Relaxed structures from a DFT study of B on Si's site in SiC (P63mc); 4H polytype

They can include metastable forms, forms that only their symmetry keeps from distorting, and reference structures, such as a clean host or a free molecule. Many lattices were held, and may come from another functional. Learned potentials proposed many of the starting structures, and made any amorphous part.

A supercell with the defect (1 B, 48 C and 47 Si atoms, charge -1), relaxed in r2SCAN:
96
Lattice="9.2337 5.3311 0 -9.2337 5.3311 0 0 5.3311 10.0772" pbc="T T T"
Si -1.56 2.655 0.043
Si 1.534 2.664 0.003
Si 4.62 2.671 0.002
Si -6.151 5.327 0.003
Si -3.078 5.33 0
Si -0.005 5.327 0.003
Si 3.081 5.332 0.001
Si 9.231 5.332 0.001
Si 6.156 5.354 0.043
Si -1.542 8.002 0.002
Si 1.544 7.996 0.003
Si 4.638 7.986 0.042
C -1.635 2.61 1.931
C 1.524 2.659 1.893
C -6.144 5.32 1.893
C -3.078 5.334 1.889
C -0.013 5.319 1.893
C 3.075 5.328 1.889
C 6.155 5.439 1.93
C 4.712 7.941 1.93
C -4.614 8.012 1.892
C -1.542 8.011 1.892
C 1.553 7.99 1.893
C 0.002 10.659 1.889
Si -0.046 1.776 2.518
Si -4.593 4.401 2.517
Si -1.562 4.401 2.517
Si 1.537 4.44 2.518
Si 4.641 4.482 2.518
Si -6.155 7.107 2.519
Si -3.077 7.11 2.518
Si 0 7.107 2.519
Si 3.125 7.107 2.517
B 6.157 7.107 2.517
Si -1.562 9.813 2.518
Si 1.542 9.771 2.518
C 6.157 7.107 4.304
C -1.541 4.442 4.414
C 1.539 4.441 4.415
C -6.155 7.107 4.415
C -3.077 7.109 4.414
C 0.001 7.107 4.415
C 3.08 7.105 4.416
C -4.617 9.775 4.414
C -1.537 9.775 4.414
C 1.541 9.772 4.415
C 4.621 9.773 4.414
C 0 12.436 4.416
Si -3.078 5.33 5.036
Si -0.005 5.328 5.035
Si 3.08 5.331 5.036
Si -7.698 7.994 5.036
Si -4.616 8.002 5.035
Si -1.539 8.003 5.035
Si 1.544 7.994 5.035
Si 4.646 7.982 5.002
Si 7.667 7.982 5.002
Si -3.078 10.694 5.001
Si -0.002 10.662 5.037
Si 3.084 10.659 5.035
C -0.002 5.331 6.926
C -4.616 7.997 6.925
C -1.541 7.997 6.925
C 1.537 7.996 6.928
C 4.623 7.996 6.913
C -6.156 10.66 6.929
C -3.079 10.669 6.911
C -0.001 10.66 6.929
C 3.079 10.662 6.926
C 6.155 10.665 6.926
C -1.546 13.327 6.913
C 1.54 13.327 6.928
Si -1.543 6.223 7.563
Si 1.538 6.219 7.558
Si -6.152 8.884 7.566
Si -3.079 8.892 7.555
Si -0.006 8.883 7.566
Si 3.082 8.883 7.551
Si 6.155 8.89 7.559
Si 1.537 11.549 7.558
Si -4.614 11.555 7.552
Si -1.544 11.555 7.552
Si 4.618 11.554 7.563
Si -0.006 14.214 7.55
C -1.541 6.222 9.455
C 1.54 6.218 9.454
C -6.146 8.88 9.465
C -3.079 8.888 9.451
C -0.012 8.88 9.466
C 3.076 8.885 9.45
C 6.155 8.9 9.463
C 1.536 11.549 9.454
C -4.616 11.555 9.451
C -1.541 11.555 9.451
C 4.617 11.553 9.454
C 0 14.216 9.45

A supercell with the defect (1 B, 48 C and 47 Si atoms, charge -1), relaxed in HSE06:
96
Lattice="9.2337 5.3311 0 -9.2337 5.3311 0 0 5.3311 10.0772" pbc="T T T"
Si -1.561 2.655 0.043
Si 1.534 2.665 0.003
Si 4.62 2.672 0.002
Si -6.151 5.327 0.003
Si -3.078 5.33 0
Si -0.005 5.327 0.003
Si 3.081 5.332 0.001
Si 9.231 5.332 0.001
Si 6.156 5.355 0.044
Si -1.542 8.003 0.002
Si 1.544 7.996 0.003
Si 4.638 7.986 0.043
C -1.639 2.607 1.933
C 1.523 2.659 1.893
C -6.143 5.319 1.893
C -3.078 5.334 1.889
C -0.014 5.319 1.893
C 3.075 5.328 1.89
C 6.155 5.444 1.932
C 4.716 7.938 1.932
C -4.614 8.013 1.893
C -1.542 8.012 1.893
C 1.554 7.99 1.893
C 0.003 10.659 1.89
Si -0.047 1.776 2.518
Si -4.592 4.4 2.517
Si -1.563 4.4 2.517
Si 1.537 4.44 2.518
Si 4.641 4.483 2.518
Si -6.155 7.107 2.519
Si -3.077 7.11 2.518
Si 0 7.107 2.519
Si 3.126 7.107 2.517
B 6.158 7.107 2.517
Si -1.563 9.814 2.518
Si 1.542 9.771 2.518
C 6.157 7.107 4.298
C -1.541 4.442 4.414
C 1.539 4.44 4.416
C -6.155 7.107 4.415
C -3.077 7.109 4.414
C 0.001 7.107 4.415
C 3.08 7.104 4.416
C -4.617 9.774 4.414
C -1.537 9.774 4.414
C 1.541 9.772 4.416
C 4.62 9.773 4.414
C 0 12.436 4.416
Si -3.078 5.33 5.035
Si -0.005 5.328 5.035
Si 3.08 5.331 5.036
Si -7.698 7.994 5.035
Si -4.616 8.002 5.034
Si -1.539 8.002 5.034
Si 1.543 7.994 5.035
Si 4.646 7.981 5
Si 7.666 7.981 5
Si -3.078 10.695 4.999
Si -0.002 10.662 5.037
Si 3.084 10.659 5.034
C -0.002 5.331 6.927
C -4.616 7.997 6.925
C -1.541 7.997 6.925
C 1.537 7.996 6.929
C 4.624 7.996 6.912
C -6.156 10.66 6.93
C -3.079 10.669 6.91
C -0.001 10.66 6.93
C 3.079 10.662 6.926
C 6.155 10.665 6.926
C -1.547 13.327 6.912
C 1.54 13.327 6.929
Si -1.543 6.223 7.563
Si 1.538 6.218 7.559
Si -6.152 8.883 7.566
Si -3.079 8.892 7.554
Si -0.006 8.883 7.566
Si 3.082 8.883 7.55
Si 6.155 8.89 7.559
Si 1.537 11.549 7.559
Si -4.614 11.555 7.551
Si -1.544 11.555 7.551
Si 4.618 11.554 7.563
Si -0.007 14.214 7.55
C 3.076 8.885 9.45
C 0 14.216 9.45
C -1.541 6.222 9.454
C 1.54 6.218 9.454
C -6.145 8.879 9.466
C -3.079 8.889 9.45
C -0.013 8.879 9.466
C 6.155 8.901 9.463
C 1.536 11.549 9.454
C -4.616 11.556 9.451
C -1.541 11.556 9.451
C 4.617 11.553 9.454

A supercell with the defect (1 B, 48 C and 47 Si atoms, charge -1), relaxed in PBEsol:
96
Lattice="9.2337 5.3311 0 -9.2337 5.3311 0 0 5.3311 10.0772" pbc="T T T"
Si -1.561 2.655 0.045
Si 1.534 2.664 0.003
Si 4.62 2.672 0.002
Si -6.151 5.327 0.003
Si -3.078 5.33 0
Si -0.005 5.327 0.003
Si 3.081 5.332 0.001
Si 9.231 5.332 0.001
Si 6.156 5.355 0.046
Si -1.542 8.003 0.002
Si 1.544 7.995 0.003
Si 4.639 7.986 0.045
C -1.648 2.602 1.936
C 1.522 2.658 1.894
C -6.142 5.318 1.894
C -3.078 5.334 1.889
C -0.015 5.318 1.894
C 3.074 5.327 1.89
C 6.155 5.454 1.936
C 4.725 7.933 1.935
C -4.614 8.014 1.893
C -1.542 8.014 1.893
C 1.556 7.989 1.894
C 0.003 10.659 1.89
Si -0.049 1.776 2.518
Si -4.592 4.398 2.517
Si -1.563 4.398 2.517
Si 1.537 4.439 2.519
Si 4.642 4.484 2.518
Si -6.155 7.107 2.519
Si -3.077 7.11 2.518
Si 0 7.107 2.519
Si 3.128 7.107 2.517
B 6.158 7.107 2.517
Si -1.564 9.815 2.518
Si 1.542 9.771 2.518
C 6.157 7.107 4.287
C -1.54 4.442 4.414
C 1.539 4.441 4.415
C -6.154 7.107 4.415
C -3.077 7.109 4.414
C 0.001 7.107 4.415
C 3.08 7.105 4.416
C -4.617 9.775 4.414
C -1.537 9.775 4.414
C 1.541 9.772 4.415
C 4.621 9.773 4.413
C 0 12.436 4.416
Si -3.077 5.33 5.036
Si -0.005 5.329 5.035
Si 3.08 5.331 5.037
Si -7.698 7.994 5.036
Si -4.616 8.003 5.034
Si -1.539 8.003 5.034
Si 1.544 7.994 5.036
Si 4.648 7.98 4.999
Si 7.665 7.981 4.999
Si -3.077 10.697 4.999
Si -0.001 10.662 5.037
Si 3.084 10.659 5.035
C -0.002 5.331 6.926
C -4.616 7.997 6.925
C -1.541 7.997 6.925
C 1.536 7.996 6.929
C 4.624 7.996 6.911
C -6.156 10.66 6.93
C -3.079 10.67 6.908
C -0.001 10.659 6.93
C 3.079 10.662 6.926
C 6.155 10.665 6.926
C -1.548 13.327 6.911
C 1.54 13.327 6.929
Si 3.082 8.882 7.549
Si -0.007 14.214 7.549
Si -1.543 6.223 7.563
Si 1.538 6.218 7.559
Si -6.152 8.883 7.567
Si -3.079 8.893 7.554
Si -0.007 8.883 7.567
Si 6.154 8.89 7.559
Si 1.537 11.549 7.559
Si -4.614 11.555 7.551
Si -1.545 11.555 7.551
Si 4.618 11.554 7.563
C -3.079 8.888 9.45
C 3.076 8.885 9.449
C 0.001 14.216 9.449
C -1.541 6.222 9.455
C 1.54 6.218 9.455
C -6.144 8.879 9.467
C -0.014 8.879 9.468
C 6.155 8.902 9.463
C 1.536 11.549 9.454
C -4.616 11.556 9.45
C -1.541 11.556 9.451
C 4.617 11.553 9.454

A supercell with the defect (1 B, 48 C and 47 Si atoms, charge -1), relaxed in RPBE:
96
Lattice="9.2337 5.3311 0 -9.2337 5.3311 0 0 5.3311 10.0772" pbc="T T T"
Si -1.561 2.655 0.045
Si 1.534 2.664 0.003
Si 4.62 2.672 0.002
Si -6.151 5.327 0.003
Si -3.078 5.33 0
Si -0.005 5.327 0.003
Si 3.081 5.332 0.001
Si 9.231 5.332 0.001
Si 6.156 5.355 0.045
Si -1.542 8.003 0.002
Si 1.544 7.995 0.003
Si 4.638 7.986 0.045
C -1.646 2.604 1.936
C 1.522 2.658 1.894
C -6.142 5.319 1.894
C -3.078 5.334 1.889
C -0.015 5.318 1.894
C 3.074 5.328 1.89
C 6.155 5.451 1.935
C 4.723 7.935 1.934
C -4.614 8.014 1.893
C -1.542 8.013 1.893
C 1.555 7.989 1.893
C 0.003 10.659 1.89
Si -0.048 1.777 2.518
Si -4.593 4.398 2.517
Si -1.562 4.399 2.517
Si 1.537 4.44 2.519
Si 4.642 4.483 2.517
Si -6.155 7.107 2.519
Si -3.077 7.11 2.518
Si 0 7.107 2.519
Si 3.127 7.108 2.517
B 6.158 7.107 2.517
Si -1.564 9.814 2.518
Si 1.542 9.771 2.518
C 6.157 7.107 4.289
C -1.54 4.442 4.414
C 1.539 4.441 4.415
C -6.154 7.107 4.414
C -3.077 7.109 4.414
C 0.001 7.107 4.414
C 3.08 7.105 4.415
C -4.617 9.774 4.414
C -1.537 9.774 4.414
C 1.541 9.772 4.415
C 4.62 9.773 4.413
C 0 12.436 4.416
Si -3.078 5.33 5.035
Si -0.005 5.329 5.035
Si 3.08 5.331 5.036
Si -7.698 7.994 5.036
Si -4.616 8.002 5.034
Si -1.539 8.002 5.034
Si 1.544 7.994 5.035
Si 4.648 7.981 5
Si 7.665 7.981 5
Si -3.077 10.696 4.999
Si -0.002 10.662 5.037
Si 3.084 10.659 5.034
C -0.002 5.331 6.927
C -4.616 7.997 6.925
C -1.541 7.997 6.925
C 1.536 7.996 6.929
C 4.624 7.996 6.911
C -6.156 10.66 6.93
C -3.079 10.669 6.909
C -0.001 10.66 6.93
C 3.079 10.662 6.926
C 6.155 10.665 6.926
C -1.547 13.327 6.911
C 1.54 13.327 6.929
Si 3.082 8.882 7.55
Si -0.007 14.214 7.55
Si -1.543 6.223 7.563
Si 1.538 6.218 7.559
Si -6.152 8.883 7.567
Si -3.079 8.893 7.554
Si -0.007 8.883 7.567
Si 6.154 8.89 7.56
Si 1.537 11.549 7.559
Si -4.614 11.555 7.551
Si -1.544 11.555 7.551
Si 4.618 11.554 7.563
C -3.079 8.888 9.45
C 3.076 8.885 9.449
C 0.001 14.216 9.449
C -1.541 6.222 9.454
C 1.54 6.218 9.454
C -6.144 8.879 9.467
C -0.014 8.879 9.467
C 6.155 8.902 9.463
C 1.536 11.549 9.454
C -4.616 11.556 9.45
C -1.541 11.556 9.45
C 4.617 11.553 9.454
